Relaxed structures: P63mc InN(11-20) on I-4 ZnAl2Te4(100)

2 cells of InN(11-20) on 1 of ZnAl2Te4(100), with [1-100] along [010]; the film is strained by +3.4% and −2.1% in the plane and −0.2% along its normal. The learned potential PET-MAD placed the film on the substrate, for up to three pairs of terminations. DFT then relaxed up to 6 Å on each side of the interface, with the rest of the substrate held and the rest of the film rigid, and the same atoms of each slab alone.

The interface (12 Al, 52 In, 52 N, 24 Te and 6 Zn atoms), relaxed in r2SCAN+rVV10:
146
Lattice="6.006 0 0 0 11.8358 0 0 0 56" pbc="T T F"
Te 4.556 7.337 7.095
Te 1.445 10.41 7.179
Al 5.968 8.815 8.601
Zn 3.402 6.426 9.123
Al 2.594 11.357 9.193
Te 1.428 1.603 10.201
Te 4.589 4.353 10.231
Te 1.482 7.556 10.431
Te 4.514 10.209 10.422
Zn 6.002 0.029 11.84
Al 3.015 2.972 11.832
Al 0.005 5.905 11.826
Te 4.437 7.488 13.24
Te 1.59 10.266 13.261
Te 4.572 1.57 13.417
Te 1.413 4.348 13.397
Al 3.003 0 14.83
Zn 3.003 5.918 14.83
Al 0 8.877 14.83
Te 1.434 1.57 16.243
Te 4.593 4.348 16.264
Te 1.569 7.488 16.42
Te 4.416 10.266 16.4
Zn 0 0 17.833
Al 3.003 2.959 17.833
Al 0 5.918 17.833
Te 4.437 7.488 19.246
Te 1.59 10.266 19.267
Te 4.572 1.57 19.423
Te 1.413 4.348 19.403
Zn 2.978 5.971 20.818
Al 5.992 8.902 20.831
Al 3.01 11.811 20.848
Te 4.441 4.243 22.163
Te 1.551 1.552 22.323
Te 1.55 7.546 22.455
Te 4.402 10.239 22.462
Al 0.33 5.436 23.336
Zn 5.652 0.383 23.654
Al 3.073 2.882 24.081
Te 1.7 4.718 25.32
Te 4.795 1.718 25.623
N 1.407 0.997 27.692
N 1.426 6.949 27.726
N 3.506 9.901 27.674
In 3.331 0.147 27.784
N 3.488 3.971 27.77
In 1.592 3.047 27.927
In 1.657 8.998 27.944
In 3.283 6.022 27.992
In 0.445 0.245 29.442
In 4.47 9.153 29.438
N 4.432 0.996 29.469
In 4.481 3.173 29.481
N 0.467 3.981 29.497
In 0.43 6.166 29.461
N 4.447 6.961 29.507
N 0.471 9.898 29.487
N 1.43 1.01 31.248
N 3.475 9.886 31.247
In 3.453 0.241 31.252
In 1.459 3.197 31.274
N 3.476 3.973 31.255
In 3.45 6.16 31.282
N 1.432 6.929 31.252
In 1.456 9.12 31.273
In 0.456 0.25 33.018
N 4.445 1.017 33.018
In 4.449 3.209 33.017
N 0.463 3.975 33.017
In 0.456 6.168 33.018
N 4.445 6.935 33.018
In 4.449 9.127 33.017
N 0.463 9.893 33.017
In 3.459 0.25 34.785
N 1.442 1.017 34.785
In 1.446 3.209 34.784
N 3.466 3.975 34.784
In 3.459 6.168 34.785
N 1.442 6.935 34.785
In 1.446 9.127 34.784
N 3.466 9.893 34.784
In 0.456 0.25 36.551
N 4.445 1.017 36.552
In 4.449 3.209 36.551
N 0.463 3.975 36.551
In 0.456 6.168 36.551
N 4.445 6.935 36.552
In 4.449 9.127 36.551
N 0.463 9.893 36.551
In 3.459 0.25 38.319
N 1.442 1.017 38.319
In 1.446 3.209 38.318
N 3.466 3.975 38.318
In 3.459 6.168 38.319
N 1.442 6.935 38.319
In 1.446 9.127 38.318
N 3.466 9.893 38.318
In 0.456 0.25 40.085
N 4.445 1.017 40.085
In 4.449 3.209 40.085
N 0.463 3.975 40.085
In 0.456 6.168 40.085
N 4.445 6.935 40.085
In 4.449 9.127 40.085
N 0.463 9.893 40.085
In 3.459 0.25 41.852
N 1.442 1.017 41.852
In 1.446 3.209 41.852
N 3.466 3.975 41.852
In 3.459 6.168 41.852
N 1.442 6.935 41.852
In 1.446 9.127 41.852
N 3.466 9.893 41.852
In 0.456 0.25 43.619
N 4.445 1.017 43.619
In 4.449 3.209 43.619
N 0.463 3.975 43.619
In 0.456 6.168 43.619
N 4.445 6.935 43.619
In 4.449 9.127 43.619
N 0.463 9.893 43.619
In 3.448 0.238 45.354
N 1.429 1.006 45.394
In 1.457 3.197 45.355
N 3.476 3.966 45.394
In 3.448 6.156 45.354
N 1.429 6.924 45.394
In 1.457 9.115 45.355
N 3.476 9.884 45.394
In 0.422 0.242 47.186
N 4.43 1.015 47.15
In 4.481 3.202 47.187
N 0.473 3.974 47.151
In 0.422 6.16 47.186
N 4.43 6.933 47.15
In 4.481 9.12 47.187
N 0.473 9.892 47.151
In 3.246 0.091 48.681
In 1.656 3.049 48.681
In 3.246 6.008 48.681
In 1.656 8.967 48.681
N 1.405 1.02 48.925
N 3.496 3.981 48.922
N 1.405 6.938 48.925
N 3.496 9.899 48.922

The strained slab of P63mc InN(11-20) alone (52 In and 52 N atoms), relaxed in r2SCAN+rVV10:
104
Lattice="6.006 0 0 0 11.8358 0 0 0 34.56" pbc="T T F"
N 1.405 0.995 6.673
N 3.489 3.954 6.673
N 1.405 6.913 6.673
N 3.489 9.872 6.673
In 3.257 0.074 6.897
In 1.637 3.033 6.896
In 3.257 5.992 6.897
In 1.637 8.951 6.896
In 0.423 0.225 8.413
N 4.43 1 8.447
In 4.471 3.184 8.412
N 0.464 3.959 8.447
In 0.423 6.143 8.413
N 4.43 6.918 8.447
In 4.471 9.102 8.412
N 0.464 9.877 8.447
In 3.444 0.223 10.234
N 1.423 0.992 10.212
In 1.451 3.182 10.233
N 3.471 3.951 10.211
In 3.444 6.141 10.234
N 1.423 6.91 10.212
In 1.451 9.1 10.233
N 3.471 9.869 10.211
In 0.45 0.233 11.979
N 4.439 1 11.979
In 4.443 3.192 11.979
N 0.457 3.958 11.979
In 0.45 6.151 11.979
N 4.439 6.918 11.979
In 4.443 9.11 11.979
N 0.457 9.876 11.979
In 3.453 0.233 13.746
N 1.436 1 13.746
In 1.44 3.192 13.746
N 3.46 3.958 13.746
In 3.453 6.151 13.746
N 1.436 6.918 13.746
In 1.44 9.11 13.746
N 3.46 9.876 13.746
In 0.45 0.233 15.513
N 4.439 1 15.513
In 4.443 3.192 15.513
N 0.457 3.958 15.513
In 0.45 6.151 15.513
N 4.439 6.918 15.513
In 4.443 9.11 15.513
N 0.457 9.876 15.513
In 3.453 0.233 17.28
N 1.436 1 17.28
In 1.44 3.192 17.28
N 3.46 3.958 17.28
In 3.453 6.151 17.28
N 1.436 6.918 17.28
In 1.44 9.11 17.28
N 3.46 9.876 17.28
In 0.45 0.233 19.047
N 4.439 1 19.047
In 4.443 3.192 19.047
N 0.457 3.958 19.047
In 0.45 6.151 19.047
N 4.439 6.918 19.047
In 4.443 9.11 19.047
N 0.457 9.876 19.047
In 3.453 0.233 20.814
N 1.436 1 20.814
In 1.44 3.192 20.814
N 3.46 3.958 20.814
In 3.453 6.151 20.814
N 1.436 6.918 20.814
In 1.44 9.11 20.814
N 3.46 9.876 20.814
In 0.45 0.233 22.581
N 4.439 1 22.581
In 4.443 3.192 22.581
N 0.457 3.958 22.58
In 0.45 6.151 22.581
N 4.439 6.918 22.581
In 4.443 9.11 22.581
N 0.457 9.876 22.58
In 3.442 0.222 24.316
In 1.452 3.18 24.317
In 3.442 6.139 24.316
In 1.452 9.098 24.317
N 1.423 0.989 24.356
N 3.47 3.949 24.355
N 1.423 6.907 24.356
N 3.47 9.867 24.355
In 0.417 0.226 26.148
N 4.425 0.998 26.112
In 4.476 3.185 26.149
N 0.467 3.957 26.113
In 0.417 6.144 26.148
N 4.425 6.916 26.112
In 4.476 9.103 26.149
N 0.467 9.875 26.113
In 3.241 0.074 27.643
In 1.651 3.032 27.643
In 3.241 5.992 27.643
In 1.651 8.95 27.643
N 1.399 1.003 27.887
N 3.49 3.964 27.884
N 1.399 6.921 27.887
N 3.49 9.882 27.884
